Relaxed structures: Pnma PdSi(101) on F-43m ZnS(110)

5 cells of PdSi(101) on 7 of ZnS(110), with [11-1] along [1-11]; the film is strained by +3.9% and −3.1% in the plane and +0.4% along its normal. The learned potential PET-MAD placed the film on the substrate, for up to three pairs of terminations. DFT then relaxed up to 6 Å on each side of the interface, with the rest of the substrate held and the rest of the film rigid, and the same atoms of each slab alone.

The interface (60 Pd, 70 S, 60 Si and 70 Zn atoms), relaxed in r2SCAN+rVV10:
260
Lattice="-7.595 5.3705 0 -11.3925 -10.7409 0 0 0 43.2" pbc="T T F"
S -15.192 -6.62 6.633
S -11.394 -6.62 6.633
S -7.597 -6.62 6.633
S -11.394 -1.25 6.633
S -7.597 -1.25 6.633
S -3.799 -1.25 6.633
S -7.597 4.121 6.633
Zn -13.294 -7.673 7.198
Zn -9.497 -7.673 7.198
Zn -13.294 -2.303 7.198
Zn -9.497 -2.303 7.198
Zn -5.699 -2.303 7.198
Zn -9.497 3.067 7.198
Zn -5.699 3.067 7.198
Zn -15.188 -5.375 8.573
Zn -11.391 -5.375 8.573
Zn -7.593 -5.375 8.573
Zn -11.391 -0.004 8.573
Zn -7.593 -0.004 8.573
Zn -3.796 -0.004 8.573
Zn -7.593 5.366 8.573
S -17.088 -4.027 8.674
S -13.29 -4.027 8.674
S -9.493 -4.027 8.674
S -5.695 -4.027 8.674
S -9.493 1.343 8.674
S -5.695 1.343 8.674
S -1.898 1.343 8.674
S -15.189 -6.694 10.531
S -11.391 -6.694 10.531
S -7.594 -6.694 10.531
S -11.391 -1.324 10.531
S -7.594 -1.324 10.531
S -3.796 -1.323 10.531
S -7.594 4.047 10.531
Zn -13.29 -8.045 10.581
Zn -9.493 -8.045 10.581
Zn -13.29 -2.675 10.581
Zn -9.493 -2.675 10.581
Zn -5.695 -2.675 10.581
Zn -9.493 2.696 10.581
Zn -5.695 2.696 10.581
Zn -15.19 -5.371 12.451
Zn -11.393 -5.37 12.451
Zn -7.595 -5.371 12.451
S -17.089 -4.028 12.451
S -13.291 -4.028 12.451
S -9.494 -4.028 12.451
S -5.696 -4.028 12.451
Zn -11.393 0 12.451
Zn -7.595 0 12.451
Zn -3.798 0 12.451
Zn 0 0 12.451
S -9.494 1.343 12.451
S -5.696 1.343 12.451
S -1.899 1.343 12.451
Zn -13.291 -8.056 14.35
Zn -9.494 -8.056 14.35
S -15.19 -6.713 14.35
S -11.393 -6.713 14.35
S -7.595 -6.713 14.35
Zn -13.291 -2.685 14.35
Zn -9.494 -2.685 14.35
Zn -5.696 -2.685 14.35
S -11.393 -1.343 14.35
S -7.595 -1.343 14.35
S -3.797 -1.343 14.35
Zn -9.494 2.685 14.35
Zn -5.696 2.685 14.35
S -7.595 4.028 14.35
Zn -15.19 -5.371 16.249
Zn -11.393 -5.37 16.249
Zn -7.595 -5.371 16.249
S -17.089 -4.028 16.249
S -13.291 -4.028 16.249
S -9.494 -4.028 16.249
S -5.696 -4.028 16.249
Zn -11.393 0 16.249
Zn -7.595 0 16.249
Zn -3.798 0 16.249
Zn 0 0 16.249
S -9.494 1.343 16.249
S -5.696 1.343 16.249
S -1.899 1.343 16.249
Zn -13.291 -8.056 18.148
Zn -9.494 -8.056 18.148
S -15.19 -6.713 18.148
S -11.393 -6.713 18.148
S -7.595 -6.713 18.148
Zn -13.291 -2.685 18.148
Zn -9.494 -2.685 18.148
Zn -5.696 -2.685 18.148
S -11.393 -1.343 18.148
S -7.595 -1.343 18.148
S -3.797 -1.343 18.148
Zn -9.494 2.685 18.148
Zn -5.696 2.685 18.148
S -7.595 4.028 18.148
Zn -11.408 -10.703 20.027
S -13.312 -9.371 20.03
S -13.306 -4.08 19.995
S -9.495 -4.074 20.015
S -5.69 -4.066 20.027
Zn -11.373 -0.003 20.037
S -9.482 1.336 20.016
Zn -15.237 -5.386 20.075
Zn -11.396 -5.406 20.065
Zn -7.594 -5.395 20.053
S -17.105 -4.001 20.059
Zn -7.567 0.004 20.062
Zn -3.822 0.025 20.051
S -5.703 1.384 20.068
Zn -13.315 -2.69 21.816
Zn -9.522 2.834 21.789
Zn -13.374 -7.973 21.895
Zn -9.411 -2.737 21.883
Zn -5.638 -2.74 21.928
S -11.348 -1.448 21.875
S -7.551 -1.412 21.92
S -7.618 4.096 21.94
Zn -9.53 -8.081 22
S -11.415 -6.703 22.015
S -7.621 -6.75 21.952
S -15.249 -6.641 22.045
S -3.851 -1.308 21.953
Zn -5.756 2.721 21.994
S -9.467 1.305 23.511
Zn -11.355 -0.052 23.662
S -2.102 1.333 23.651
Zn -7.473 -5.378 23.791
Zn -11.4 -5.179 23.75
S -5.604 -4.084 23.81
S -13.287 -3.818 23.796
Zn -0.182 0.052 23.849
S -5.897 1.328 23.819
S -17.147 -4.085 23.882
S -9.375 -3.996 23.852
Zn -7.659 -0.246 23.914
Zn -3.998 -0.018 23.944
Zn -15.151 -5.346 24.029
Si -9.531 2.027 25.642
Pd -13.883 -8.805 26.043
Pd -9.475 -8.329 26.046
Pd -8.789 -5.207 26.048
Pd -12.53 -2.548 26.015
Pd -8.014 -1.784 26.027
Pd -6.423 4.527 26.031
Pd -13.328 -5.76 26.059
Pd -3.439 -1.46 26.1
Si -10.412 -1.171 26.086
Pd -11.754 1.003 26.081
Pd -7.156 1.307 26.056
Si -11.786 -7.632 26.217
Si -1.272 -0.311 26.196
Si -11.181 -4.58 26.346
Si -15.482 -6.827 26.476
Si -6.37 -5.831 26.544
Si -5.654 -2.377 26.529
Si -4.76 0.601 26.61
Si -14.74 -3.646 26.732
Si -7.881 -3.616 27.608
Si -6.357 2.825 27.643
Si -8.619 -6.864 27.69
Si -16.98 -4.733 27.67
Si -7.108 -0.395 27.657
Si -10.721 0.525 28.146
Si -12.977 -9.2 28.184
Si -11.493 -2.668 28.167
Si -2.348 -1.647 28.247
Si -12.251 -5.965 28.28
Pd -10.824 -8.026 28.515
Pd -10.082 -4.729 28.528
Pd -5.602 -4.266 28.471
Pd -13.884 -2.081 28.514
Pd -9.376 -1.534 28.491
Pd -8.57 1.664 28.508
Pd -4.008 2.22 28.451
Pd -7.798 4.875 28.542
Pd -14.674 -5.384 28.561
Pd -4.775 -1.035 28.578
Pd -3.349 -3.121 30.038
Pd -13.223 -7.397 30.069
Pd -8.703 -6.844 30.106
Pd -17.043 -4.7 30.104
Pd -12.48 -4.137 30.06
Pd -7.932 -3.613 30.064
Pd -11.713 -0.917 30.053
Pd -7.161 -0.419 30.085
Pd -2.594 0.163 30.064
Pd -6.398 2.784 30.072
Si -15.645 -6.798 30.335
Si -6.513 -5.675 30.307
Si -14.868 -3.533 30.311
Si -5.752 -2.5 30.319
Si -4.987 0.763 30.3
Si -10.875 -8.013 30.895
Si -10.115 -4.791 30.895
Si -9.356 -1.568 30.895
Si -8.596 1.654 30.895
Si -7.837 4.876 30.895
Si -13.146 -9.088 31.816
Si -12.386 -5.866 31.816
Si -11.627 -2.643 31.816
Si -2.513 -1.569 31.816
Si -10.868 0.579 31.816
Si -7.625 -7.12 32.37
Si -15.979 -4.971 32.37
Si -6.865 -3.897 32.37
Si -6.106 -0.675 32.37
Si -5.346 2.547 32.37
Pd -10.795 -9.732 32.638
Pd -14.569 -7.034 32.623
Pd -10.035 -6.51 32.638
Pd -13.81 -3.811 32.623
Pd -9.276 -3.288 32.638
Pd -4.696 -2.737 32.623
Pd -13.05 -0.589 32.623
Pd -8.516 -0.065 32.638
Pd -3.936 0.485 32.623
Pd -7.757 3.157 32.638
Pd -16.966 -6.411 34.149
Pd -7.852 -5.337 34.149
Pd -16.206 -3.189 34.149
Pd -7.092 -2.115 34.149
Pd -6.333 1.108 34.149
Pd -13.174 -9.112 34.175
Pd -12.414 -5.889 34.175
Pd -11.655 -2.667 34.175
Pd -2.54 -1.593 34.175
Pd -10.895 0.555 34.175
Si -11.063 -7.927 34.499
Si -10.303 -4.705 34.499
Si -9.544 -1.483 34.499
Si -8.784 1.74 34.499
Si -8.025 4.962 34.499
Si -14.691 -7.005 35.061
Si -13.932 -3.783 35.061
Si -4.818 -2.709 35.061
Si -13.172 -0.561 35.061
Si -4.058 0.513 35.061
Si -7.814 -7.033 36.091
Si -16.169 -4.885 36.091
Si -7.055 -3.811 36.091
Si -6.295 -0.589 36.091
Si -5.536 2.633 36.091
Si -12.184 -9.365 36.552
Pd -10.022 -8.184 36.597
Si -11.424 -6.143 36.552
Pd -13.796 -5.516 36.621
Pd -9.263 -4.961 36.597
Si -10.665 -2.92 36.552
Pd -13.037 -2.294 36.621
Pd -8.503 -1.739 36.597
Pd -3.923 -1.22 36.621
Si -9.905 0.302 36.552
Pd -12.277 0.929 36.621
Pd -7.744 1.483 36.597
Pd -3.163 2.003 36.621
Si -9.146 3.524 36.552
Pd -6.984 4.705 36.597

The strained slab of Pnma PdSi(101) alone (60 Pd and 60 Si atoms), relaxed in r2SCAN+rVV10:
120
Lattice="-7.595 5.3705 0 -11.3925 -10.7409 0 0 0 24" pbc="T T F"
Pd -9.5 -8.371 6.736
Pd -13.266 -5.692 6.722
Pd -8.738 -5.151 6.736
Pd -12.506 -2.477 6.724
Pd -7.979 -1.929 6.735
Pd -3.39 -1.389 6.726
Pd -11.748 0.734 6.727
Pd -7.221 1.295 6.736
Pd -2.634 1.828 6.726
Pd -6.462 4.521 6.736
Si -11.871 -7.727 6.781
Si -11.109 -4.512 6.78
Si -10.353 -1.297 6.778
Si -1.239 -0.205 6.778
Si -9.598 1.935 6.78
Si -15.48 -6.842 7.221
Si -6.364 -5.778 7.216
Si -14.721 -3.624 7.22
Si -5.603 -2.551 7.218
Si -4.845 0.678 7.216
Si -8.598 -6.886 8.28
Si -16.954 -4.735 8.28
Si -7.839 -3.663 8.279
Si -7.08 -0.44 8.277
Si -6.323 2.783 8.278
Si -13.006 -9.168 8.842
Si -12.248 -5.946 8.842
Si -11.486 -2.727 8.842
Si -2.375 -1.651 8.84
Si -10.726 0.498 8.842
Pd -10.894 -7.984 9.178
Pd -14.671 -5.322 9.189
Pd -10.133 -4.766 9.178
Pd -5.556 -4.251 9.186
Pd -13.911 -2.103 9.188
Pd -9.375 -1.543 9.177
Pd -4.797 -1.026 9.186
Pd -8.615 1.683 9.178
Pd -4.039 2.195 9.187
Pd -7.858 4.902 9.177
Pd -13.253 -7.371 10.727
Pd -8.715 -6.849 10.73
Pd -17.072 -4.7 10.73
Pd -12.493 -4.148 10.727
Pd -7.956 -3.628 10.73
Pd -3.38 -3.074 10.727
Pd -11.733 -0.926 10.727
Pd -7.197 -0.404 10.729
Pd -2.62 0.148 10.727
Pd -6.438 2.818 10.729
Si -15.653 -6.766 10.962
Si -6.538 -5.692 10.962
Si -14.893 -3.543 10.963
Si -5.779 -2.469 10.96
Si -5.02 0.753 10.962
Si -10.9 -8.011 11.542
Si -10.141 -4.789 11.542
Si -9.381 -1.567 11.542
Si -8.622 1.655 11.542
Si -7.862 4.878 11.542
Si -13.171 -9.087 12.462
Si -12.412 -5.864 12.462
Si -11.652 -2.642 12.462
Si -2.538 -1.568 12.462
Si -10.893 0.58 12.462
Si -7.65 -7.118 13.016
Si -16.004 -4.97 13.016
Si -6.89 -3.896 13.016
Si -6.131 -0.674 13.016
Si -5.371 2.548 13.016
Pd -10.82 -9.731 13.284
Pd -14.594 -7.032 13.27
Pd -10.06 -6.509 13.284
Pd -13.835 -3.81 13.27
Pd -9.301 -3.286 13.284
Pd -4.721 -2.736 13.27
Pd -13.075 -0.588 13.27
Pd -8.541 -0.064 13.284
Pd -3.961 0.486 13.27
Pd -7.782 3.158 13.284
Pd -13.199 -9.11 14.821
Pd -16.991 -6.41 14.795
Pd -12.439 -5.888 14.821
Pd -7.877 -5.336 14.795
Pd -16.231 -3.188 14.795
Pd -11.68 -2.666 14.821
Pd -7.117 -2.113 14.795
Pd -2.566 -1.592 14.821
Pd -10.92 0.557 14.821
Pd -6.358 1.109 14.795
Si -11.088 -7.926 15.145
Si -10.328 -4.704 15.145
Si -9.569 -1.481 15.145
Si -0.455 -0.407 15.145
Si -8.809 1.741 15.145
Si -14.716 -7.004 15.708
Si -13.957 -3.782 15.708
Si -4.843 -2.707 15.708
Si -13.197 -0.559 15.708
Si -4.083 0.515 15.708
Si -7.839 -7.032 16.737
Si -16.194 -4.884 16.737
Si -7.08 -3.81 16.737
Si -6.32 -0.588 16.737
Si -5.561 2.635 16.737
Si -12.209 -9.364 17.198
Pd -10.047 -8.182 17.244
Si -11.449 -6.141 17.198
Pd -9.288 -4.96 17.244
Si -10.69 -2.919 17.198
Pd -8.528 -1.738 17.244
Si -9.93 0.303 17.198
Pd -7.769 1.484 17.244
Si -9.171 3.525 17.198
Pd -7.009 4.707 17.244
Pd -13.821 -5.515 17.267
Pd -13.062 -2.293 17.267
Pd -3.948 -1.218 17.267
Pd -12.302 0.93 17.267
Pd -3.189 2.004 17.267
